Relaxed structures from a DFT study of Na on Zn's site in ZnO (P63mc)

They can include metastable forms and reference structures, such as a clean host or a free molecule. Learned potentials proposed many of the starting structures, and made any amorphous part.

A periodic cell (NaO70Zn69, charge -1), relaxed in HSE06:
140
Lattice="0 11.2562 -5.221 8.1234 -8.4421 -5.221 -8.1234 -8.4421 -5.221" pbc="T T T"
O -0.001 -9.378 -13.692
O -0.001 -3.957 -13.747
Zn -0.001 -7.5 -13.059
Zn -1.622 -4.715 -13.062
Zn 1.62 -4.715 -13.062
Zn -3.263 -1.862 -13.061
Na -0.001 -1.878 -13.061
Zn 3.261 -1.862 -13.061
O -0.001 -13.132 -11.061
O -1.623 -10.301 -11.092
O 1.621 -10.301 -11.092
O -3.254 -7.509 -11.07
O -0.001 -7.504 -11.069
O 3.252 -7.509 -11.07
O -1.63 -4.703 -11.066
O 1.628 -4.703 -11.066
O -3.259 -1.876 -11.067
O 3.257 -1.876 -11.067
O -4.877 0.938 -11.077
O -1.633 0.947 -11.062
O 1.631 0.947 -11.062
O 4.875 0.938 -11.077
O -0.001 -1.878 -10.849
Zn -3.242 -3.749 -10.454
Zn 3.24 -3.749 -10.453
Zn -4.876 -0.937 -10.453
Zn 4.874 -0.937 -10.453
Zn -0.001 1.869 -10.451
Zn -0.001 -15.024 -10.443
Zn -1.636 -12.184 -10.439
Zn 1.634 -12.184 -10.439
Zn -0.001 -9.384 -10.439
Zn -1.628 -6.572 -10.444
Zn 1.625 -6.572 -10.444
Zn -0.001 -3.756 -10.434
Zn -1.627 -0.938 -10.433
Zn 1.625 -0.938 -10.433
Zn -6.5 1.882 -10.444
Zn -3.257 1.878 -10.447
Zn 3.254 1.878 -10.447
Zn 6.498 1.882 -10.444
O -1.798 -12.09 -8.523
O 1.796 -12.09 -8.523
O -0.001 -9.37 -8.453
O -3.276 -9.34 -8.455
O 3.274 -9.34 -8.455
O -4.881 -6.555 -8.47
O -1.628 -6.567 -8.455
O 1.626 -6.567 -8.455
O 4.878 -6.555 -8.47
O -6.506 -3.75 -8.464
O -3.249 -3.755 -8.464
O 3.247 -3.755 -8.464
O 6.504 -3.75 -8.464
O -4.873 -0.95 -8.468
O 4.871 -0.95 -8.468
O -6.479 1.833 -8.464
O 6.477 1.833 -8.464
O -3.25 1.879 -8.458
O -0.001 1.874 -8.459
O 3.248 1.879 -8.457
O -4.872 4.687 -8.454
O -1.622 4.684 -8.455
O 1.62 4.684 -8.455
O 4.87 4.687 -8.454
O -0.001 -3.778 -8.427
O -1.648 -0.927 -8.426
O 1.646 -0.927 -8.425
Zn -0.001 -1.878 -7.885
Zn -4.876 -10.318 -7.846
Zn -1.645 -10.307 -7.838
Zn 1.643 -10.307 -7.837
Zn 4.874 -10.318 -7.846
Zn -3.261 -7.484 -7.825
Zn -0.001 -7.502 -7.832
Zn 3.259 -7.484 -7.825
Zn -4.878 -4.684 -7.844
Zn -1.631 -4.693 -7.828
Zn 1.629 -4.693 -7.827
Zn 4.876 -4.684 -7.844
Zn -6.504 -1.871 -7.844
Zn -3.256 -1.885 -7.828
Zn 3.254 -1.885 -7.828
Zn 6.502 -1.871 -7.844
Zn -4.863 0.92 -7.833
Zn -1.627 0.942 -7.831
Zn 1.625 0.942 -7.831
Zn 4.861 0.92 -7.833
Zn -0.001 3.745 -7.835
Zn -3.255 3.754 -7.835
Zn 3.253 3.754 -7.835
Zn -1.611 6.562 -7.835
Zn 1.609 6.562 -7.835
O -6.486 -7.512 -5.875
O 6.484 -7.512 -5.875
O -4.866 -4.697 -5.87
O 4.864 -4.698 -5.87
O -0.001 -1.877 -5.871
O -0.001 3.751 -5.851
O -0.001 9.385 -5.859
O -3.253 -7.498 -5.84
O -0.001 -7.503 -5.843
O 3.251 -7.498 -5.84
O -1.628 -4.694 -5.842
O 1.626 -4.694 -5.842
O -3.258 -1.882 -5.842
O 3.256 -1.882 -5.842
O -1.625 0.942 -5.844
O 1.623 0.942 -5.844
O -3.249 3.754 -5.849
O 3.247 3.754 -5.849
O -1.619 6.565 -5.848
O 1.617 6.565 -5.848
Zn -4.886 -6.56 -5.219
Zn -1.627 -6.567 -5.22
Zn 1.625 -6.567 -5.22
Zn 4.884 -6.56 -5.218
Zn -3.259 -3.759 -5.215
Zn 3.257 -3.759 -5.214
Zn -0.001 -3.747 -5.238
Zn -4.882 -0.943 -5.213
Zn -1.624 -0.945 -5.243
Zn 1.622 -0.945 -5.243
Zn 4.88 -0.943 -5.213
Zn -3.254 1.877 -5.229
Zn -0.001 1.877 -5.222
Zn 3.251 1.877 -5.229
Zn -1.625 4.69 -5.225
Zn 1.623 4.69 -5.225
Zn -0.001 7.514 -5.229
O -1.621 -0.937 -3.255
O 1.619 -0.937 -3.255
O -3.209 -3.751 -3.236
O 3.207 -3.751 -3.236
O -0.001 -3.749 -3.248
O -0.001 1.881 -3.241
Zn -0.001 -1.873 -2.624
Zn -1.628 0.936 -2.629
Zn 1.626 0.936 -2.629
Zn -0.001 3.753 -2.597

A periodic cell (NaO70Zn69, charge -1), relaxed in DD-r2SCAN (23.1% exact exchange):
140
Lattice="0 11.1744 -5.1763 8.0644 -8.3808 -5.1763 -8.0644 -8.3808 -5.1763" pbc="T T T"
O -0.001 -9.308 -13.571
O -0.001 -3.929 -13.625
Zn 0 -7.444 -12.944
Zn -1.613 -4.681 -12.946
Zn 1.611 -4.681 -12.946
Zn -3.239 -1.851 -12.946
Na 0 -1.865 -12.95
Zn 3.238 -1.851 -12.946
O 0 -13.037 -10.965
O -1.61 -10.226 -10.993
O 1.609 -10.226 -10.993
O -3.23 -7.456 -10.97
O 0 -7.451 -10.97
O 3.23 -7.456 -10.971
O -1.619 -4.671 -10.966
O 1.618 -4.671 -10.966
O -3.237 -1.863 -10.967
O 3.236 -1.863 -10.967
O -4.843 0.932 -10.979
O -1.621 0.943 -10.961
O 1.62 0.943 -10.961
O 4.842 0.932 -10.979
O 0 -1.864 -10.754
Zn -0.001 -14.913 -10.354
Zn -1.616 -6.527 -10.351
Zn 1.615 -6.527 -10.351
Zn -3.219 -3.722 -10.362
Zn 3.218 -3.722 -10.362
Zn -4.842 -0.929 -10.362
Zn 4.841 -0.929 -10.362
Zn -6.453 1.87 -10.352
Zn -3.235 1.866 -10.355
Zn 0 1.856 -10.359
Zn 3.234 1.866 -10.355
Zn 6.452 1.87 -10.352
Zn -1.621 -12.097 -10.349
Zn 1.621 -12.096 -10.349
Zn 0 -9.317 -10.347
Zn -0.001 -3.732 -10.346
Zn -1.617 -0.93 -10.345
Zn 1.616 -0.93 -10.345
O -1.785 -12.001 -8.445
O 1.784 -12.001 -8.445
O -3.251 -9.271 -8.378
O -0.001 -9.3 -8.376
O 3.25 -9.271 -8.378
O -4.845 -6.507 -8.394
O -1.616 -6.519 -8.378
O 1.615 -6.519 -8.378
O 4.844 -6.507 -8.394
O -0.001 -3.751 -8.354
O -6.459 -3.722 -8.389
O -3.226 -3.728 -8.388
O 3.225 -3.728 -8.388
O 6.458 -3.722 -8.389
O -4.837 -0.943 -8.392
O -1.637 -0.921 -8.352
O 1.636 -0.921 -8.352
O 4.836 -0.943 -8.392
O -6.431 1.821 -8.387
O 6.43 1.82 -8.387
O -3.226 1.865 -8.381
O -0.001 1.86 -8.382
O 3.225 1.865 -8.381
O -4.835 4.653 -8.378
O -1.609 4.65 -8.378
O 1.608 4.65 -8.378
O 4.834 4.653 -8.378
Zn -4.84 -10.243 -7.777
Zn -1.631 -10.229 -7.766
Zn 1.63 -10.229 -7.766
Zn 4.839 -10.243 -7.777
Zn -3.238 -7.428 -7.755
Zn -0.001 -7.445 -7.761
Zn 3.237 -7.428 -7.755
Zn -1.619 -4.658 -7.759
Zn 1.618 -4.658 -7.759
Zn -4.844 -4.649 -7.776
Zn 4.843 -4.649 -7.776
Zn -6.457 -1.857 -7.776
Zn -3.233 -1.871 -7.76
Zn 0 -1.864 -7.822
Zn 3.232 -1.871 -7.76
Zn 6.456 -1.857 -7.776
Zn -4.827 0.912 -7.764
Zn -1.615 0.935 -7.764
Zn 1.614 0.935 -7.764
Zn 4.826 0.912 -7.764
Zn -3.23 3.727 -7.766
Zn -0.001 3.718 -7.767
Zn 3.229 3.727 -7.766
Zn -1.598 6.514 -7.766
Zn 1.597 6.514 -7.766
O -6.439 -7.456 -5.823
O 6.438 -7.456 -5.823
O -3.23 -7.442 -5.785
O 0 -7.447 -5.788
O 3.229 -7.442 -5.785
O -4.831 -4.663 -5.817
O -1.617 -4.659 -5.788
O 1.616 -4.659 -5.788
O 4.83 -4.663 -5.817
O -3.234 -1.869 -5.789
O 0 -1.863 -5.823
O 3.233 -1.869 -5.788
O -1.613 0.935 -5.791
O 1.612 0.935 -5.791
O -3.224 3.727 -5.795
O 0 3.724 -5.797
O 3.223 3.727 -5.795
O -1.606 6.517 -5.795
O 1.605 6.517 -5.795
O 0 9.319 -5.806
Zn -4.852 -6.512 -5.172
Zn -1.615 -6.519 -5.173
Zn 1.614 -6.519 -5.173
Zn 4.851 -6.512 -5.171
Zn -3.236 -3.732 -5.168
Zn 0 -3.718 -5.194
Zn 3.235 -3.732 -5.168
Zn -4.847 -0.938 -5.165
Zn -1.611 -0.939 -5.199
Zn 1.61 -0.939 -5.199
Zn 4.846 -0.938 -5.165
Zn -3.229 1.863 -5.183
Zn -0.001 1.863 -5.177
Zn 3.228 1.863 -5.183
Zn -1.612 4.657 -5.18
Zn 1.611 4.657 -5.18
Zn -0.001 7.461 -5.183
O -3.186 -3.724 -3.204
O 0 -3.721 -3.218
O 3.185 -3.724 -3.204
O -1.609 -0.931 -3.226
O 1.608 -0.931 -3.226
O -0.001 1.867 -3.211
Zn -0.001 -1.859 -2.601
Zn -1.615 0.928 -2.606
Zn 1.614 0.928 -2.606
Zn -0.001 3.725 -2.576

A periodic cell (NaO70Zn69, charge -1), relaxed in r2SCAN:
140
Lattice="0 11.2083 -5.2113 8.0889 -8.4062 -5.2113 -8.0889 -8.4062 -5.2113" pbc="T T T"
O 0 -9.336 -13.666
O -0.001 -3.942 -13.722
Zn 0 -7.466 -13.029
Zn -1.617 -4.696 -13.031
Zn 1.616 -4.696 -13.032
Zn -3.249 -1.856 -13.031
Na 0 -1.871 -13.034
Zn 3.248 -1.856 -13.031
O -1.615 -10.257 -11.07
O 1.614 -10.257 -11.071
O -4.857 0.935 -11.056
O 4.856 0.935 -11.056
O 0 -13.077 -11.041
O -3.24 -7.478 -11.048
O 0 -7.473 -11.047
O 3.239 -7.478 -11.048
O -1.623 -4.685 -11.045
O 1.622 -4.685 -11.045
O -3.245 -1.868 -11.046
O 3.245 -1.868 -11.046
O -1.626 0.944 -11.04
O 1.625 0.945 -11.04
O 0 -1.87 -10.832
Zn -0.001 -14.959 -10.422
Zn -1.627 -12.133 -10.417
Zn 1.626 -12.133 -10.417
Zn -0.001 -9.345 -10.413
Zn -1.621 -6.547 -10.419
Zn 1.62 -6.546 -10.419
Zn -3.228 -3.733 -10.429
Zn -0.001 -3.743 -10.413
Zn 3.227 -3.733 -10.429
Zn -4.856 -0.932 -10.429
Zn -1.621 -0.933 -10.412
Zn 1.621 -0.932 -10.412
Zn 4.855 -0.932 -10.429
Zn -6.472 1.876 -10.419
Zn -3.244 1.871 -10.422
Zn -0.001 1.861 -10.426
Zn 3.243 1.871 -10.422
Zn 6.471 1.876 -10.419
O -1.79 -12.037 -8.507
O 1.79 -12.036 -8.507
O -4.86 -6.526 -8.454
O 4.859 -6.526 -8.454
O -4.851 -0.947 -8.452
O 4.85 -0.947 -8.452
O -3.261 -9.298 -8.437
O 0 -9.328 -8.435
O 3.26 -9.298 -8.437
O -1.621 -6.539 -8.438
O 1.62 -6.539 -8.438
O 0 -3.762 -8.414
O -6.479 -3.733 -8.448
O -3.235 -3.739 -8.449
O 3.234 -3.739 -8.449
O 6.478 -3.733 -8.448
O -1.641 -0.924 -8.412
O 1.64 -0.924 -8.412
O -6.45 1.825 -8.447
O 6.449 1.825 -8.447
O -3.235 1.871 -8.441
O -0.001 1.866 -8.443
O 3.235 1.871 -8.441
O -4.851 4.668 -8.437
O -1.614 4.664 -8.438
O 1.613 4.664 -8.438
O 4.85 4.668 -8.437
Zn 0 -1.869 -7.869
Zn -4.854 -10.274 -7.827
Zn -1.637 -10.26 -7.816
Zn 1.636 -10.26 -7.816
Zn 4.853 -10.274 -7.827
Zn -0.001 -7.468 -7.811
Zn -3.248 -7.449 -7.804
Zn 3.247 -7.449 -7.804
Zn -4.858 -4.663 -7.825
Zn -1.624 -4.673 -7.808
Zn 1.623 -4.672 -7.808
Zn 4.857 -4.663 -7.825
Zn -6.476 -1.862 -7.826
Zn -3.242 -1.878 -7.808
Zn 3.241 -1.877 -7.808
Zn 6.475 -1.862 -7.826
Zn -4.84 0.914 -7.813
Zn -1.619 0.938 -7.813
Zn 1.618 0.938 -7.813
Zn 4.839 0.914 -7.813
Zn -3.24 3.738 -7.816
Zn -0.001 3.728 -7.816
Zn 3.239 3.738 -7.815
Zn -1.602 6.533 -7.815
Zn 1.601 6.533 -7.815
O -6.458 -7.479 -5.865
O 6.457 -7.479 -5.865
O -4.846 -4.677 -5.859
O 4.845 -4.677 -5.859
O -0.001 -1.869 -5.865
O -3.24 -7.465 -5.827
O 0 -7.47 -5.831
O 3.239 -7.465 -5.827
O -1.621 -4.673 -5.83
O 1.621 -4.673 -5.83
O -3.244 -1.875 -5.83
O 3.243 -1.875 -5.83
O -1.618 0.937 -5.833
O 1.617 0.937 -5.833
O -3.234 3.738 -5.837
O -0.001 3.735 -5.839
O 3.233 3.738 -5.837
O -1.611 6.537 -5.837
O 1.61 6.537 -5.837
O 0 9.347 -5.848
Zn -4.867 -6.531 -5.203
Zn -1.619 -6.539 -5.205
Zn 1.618 -6.539 -5.205
Zn 4.866 -6.531 -5.203
Zn -3.246 -3.743 -5.199
Zn -0.001 -3.73 -5.225
Zn 3.245 -3.744 -5.199
Zn -4.862 -0.941 -5.197
Zn -1.616 -0.942 -5.23
Zn 1.615 -0.942 -5.23
Zn 4.86 -0.941 -5.197
Zn -3.239 1.869 -5.215
Zn -0.001 1.869 -5.208
Zn 3.238 1.869 -5.215
Zn -1.617 4.67 -5.211
Zn 1.616 4.67 -5.211
Zn -0.001 7.484 -5.215
O -1.614 -0.934 -3.25
O 1.613 -0.934 -3.25
O -3.195 -3.735 -3.229
O 0 -3.732 -3.243
O 3.194 -3.735 -3.228
O 0 1.873 -3.234
Zn -0.001 -1.864 -2.615
Zn -1.621 0.931 -2.621
Zn 1.619 0.931 -2.621
Zn -0.001 3.736 -2.589
